Relaxed structures: Fm-3m Au(100) on P4/nmm NaMgAs(001)

9 cells of Au(100) on 4 of NaMgAs(001), with [01-1] along [100]; the film is strained by +0.1% and +0.1% in the plane and −0.2% along its normal. The learned potential PET-MAD placed the film on the substrate, for up to three pairs of terminations. DFT then relaxed up to 6 Å on each side of the interface, with the rest of the substrate held and the rest of the film rigid, and the same atoms of each slab alone.

The interface (As24Au54Mg24Na24), relaxed in r2SCAN+rVV10:
126
Lattice="8.7307 0 0 0 8.7307 0 0 0 44.8" pbc="T T F"
Na 4.359 2.186 6.617
Na 8.724 2.186 6.617
Na 4.359 6.552 6.617
Na 8.724 6.552 6.617
As 2.172 0.003 7.538
As 6.537 0.003 7.538
As 2.172 4.369 7.538
As 6.537 4.369 7.538
Mg 4.353 -0.001 9.096
Mg 8.718 -0.001 9.096
Mg 2.173 2.184 9.097
Mg 6.538 2.184 9.097
Mg 4.353 4.365 9.096
Mg 8.718 4.365 9.096
Mg 2.173 6.549 9.097
Mg 6.538 6.549 9.097
As 4.358 2.185 10.626
As 8.723 2.185 10.626
As 4.358 6.55 10.626
As 8.723 6.55 10.626
Na 2.183 0 11.64
Na 6.548 0 11.64
Na 2.183 4.365 11.64
Na 6.548 4.365 11.64
Na 0 2.183 13.549
Na 4.365 2.183 13.549
Na 0 6.548 13.549
Na 4.365 6.548 13.549
As 2.183 0 14.594
As 6.548 0 14.594
As 2.183 4.365 14.594
As 6.548 4.365 14.594
Mg 0 0 16.137
Mg 4.365 0 16.137
Mg 2.183 2.183 16.137
Mg 6.548 2.183 16.137
Mg 0 4.365 16.137
Mg 4.365 4.365 16.137
Mg 2.183 6.548 16.137
Mg 6.548 6.548 16.137
As 0 2.183 17.679
As 4.365 2.183 17.679
As 0 6.548 17.679
As 4.365 6.548 17.679
Na 2.183 0 18.724
Na 6.548 0 18.724
Na 2.183 4.365 18.724
Na 6.548 4.365 18.724
Na 0 2.183 20.633
Na 4.365 2.183 20.633
Na 0 6.548 20.633
Na 4.365 6.548 20.633
As 2.224 4.322 21.677
As 6.594 4.318 21.716
As 2.222 8.689 21.654
As 6.59 8.688 21.678
Mg 2.23 2.131 23.213
Mg 0.058 4.326 23.25
Mg 2.209 6.507 23.201
Mg 0.049 8.682 23.213
Mg 4.404 8.703 23.201
Mg 6.585 2.122 23.25
Mg 4.401 4.307 23.253
Mg 6.604 6.511 23.253
As 4.401 6.511 24.71
As 0.065 2.115 24.753
As 4.387 2.12 24.799
As 0.061 6.524 24.798
Na 2.308 8.603 25.744
Na 6.728 4.186 25.834
Na 2.184 4.324 25.853
Na 6.587 8.725 25.853
Au 4.417 6.491 27.23
Au 0.417 1.761 27.282
Au 3.846 1.839 27.375
Au 0.342 7.064 27.375
Au 6.483 1.708 28.262
Au 0.466 4.426 28.261
Au 3.227 4.344 28.473
Au 6.33 4.575 28.479
Au 6.566 7.678 28.472
Au 2.63 8.281 28.533
Au 0.051 0.147 29.595
Au 2.028 2.127 29.596
Au 4.768 0.273 30.084
Au 1.901 6.143 30.082
Au 4.731 6.176 30.061
Au 4.855 3.028 30.215
Au 7.945 2.962 30.204
Au 7.878 6.05 30.217
Au 0.596 1.579 32.065
Au 6.392 1.586 32.108
Au 3.387 1.654 32.107
Au 0.59 4.514 32.108
Au 3.412 4.578 32.07
Au 6.345 4.561 32.107
Au 0.52 7.52 32.107
Au 3.387 7.519 32.113
Au 6.328 7.494 32.072
Au 1.982 0.19 34.149
Au 4.893 0.19 34.149
Au 7.803 0.19 34.149
Au 1.982 3.101 34.149
Au 4.893 3.101 34.149
Au 7.803 3.101 34.149
Au 1.982 6.011 34.149
Au 4.893 6.011 34.149
Au 7.803 6.011 34.149
Au 0.522 1.635 36.212
Au 3.432 1.635 36.212
Au 6.342 1.635 36.212
Au 0.522 4.546 36.212
Au 3.432 4.546 36.212
Au 6.342 4.546 36.212
Au 0.522 7.456 36.212
Au 3.432 7.456 36.212
Au 6.342 7.456 36.212
Au 1.979 0.181 38.245
Au 4.889 0.181 38.245
Au 7.799 0.181 38.245
Au 1.979 3.092 38.245
Au 4.889 3.092 38.245
Au 7.799 3.092 38.245
Au 1.979 6.002 38.245
Au 4.889 6.002 38.245
Au 7.799 6.002 38.245

The strained slab of Fm-3m Au(100) alone (Au54), relaxed in r2SCAN+rVV10:
54
Lattice="8.7307 0 0 0 8.7307 0 0 0 24" pbc="T T F"
Au 0.678 1.503 6.982
Au 3.588 1.503 6.982
Au 6.499 1.503 6.982
Au 0.678 4.413 6.982
Au 3.588 4.413 6.982
Au 6.498 4.414 6.982
Au 0.678 7.323 6.982
Au 3.588 7.324 6.982
Au 6.499 7.324 6.982
Au 2.132 0.048 8.967
Au 5.042 0.048 8.967
Au 7.953 0.048 8.967
Au 2.132 2.958 8.967
Au 5.042 2.958 8.967
Au 7.952 2.958 8.967
Au 2.132 5.868 8.967
Au 5.042 5.869 8.967
Au 7.952 5.868 8.967
Au 0.675 1.503 10.995
Au 3.585 1.503 10.995
Au 6.496 1.503 10.995
Au 0.675 4.413 10.995
Au 3.585 4.413 10.995
Au 6.496 4.413 10.995
Au 0.675 7.324 10.995
Au 3.585 7.324 10.995
Au 6.496 7.324 10.995
Au 2.127 0.046 13.03
Au 5.038 0.046 13.03
Au 7.948 0.046 13.03
Au 2.127 2.957 13.03
Au 5.038 2.957 13.03
Au 7.948 2.957 13.03
Au 2.127 5.867 13.03
Au 5.038 5.867 13.03
Au 7.948 5.867 13.03
Au 0.667 1.491 15.093
Au 3.577 1.491 15.093
Au 6.487 1.491 15.093
Au 0.667 4.402 15.093
Au 3.577 4.402 15.093
Au 6.487 4.402 15.093
Au 0.667 7.312 15.093
Au 3.577 7.312 15.093
Au 6.487 7.312 15.093
Au 2.124 0.037 17.126
Au 5.034 0.037 17.126
Au 7.944 0.037 17.126
Au 2.124 2.948 17.126
Au 5.034 2.948 17.126
Au 7.944 2.948 17.126
Au 2.124 5.858 17.126
Au 5.034 5.858 17.126
Au 7.944 5.858 17.126
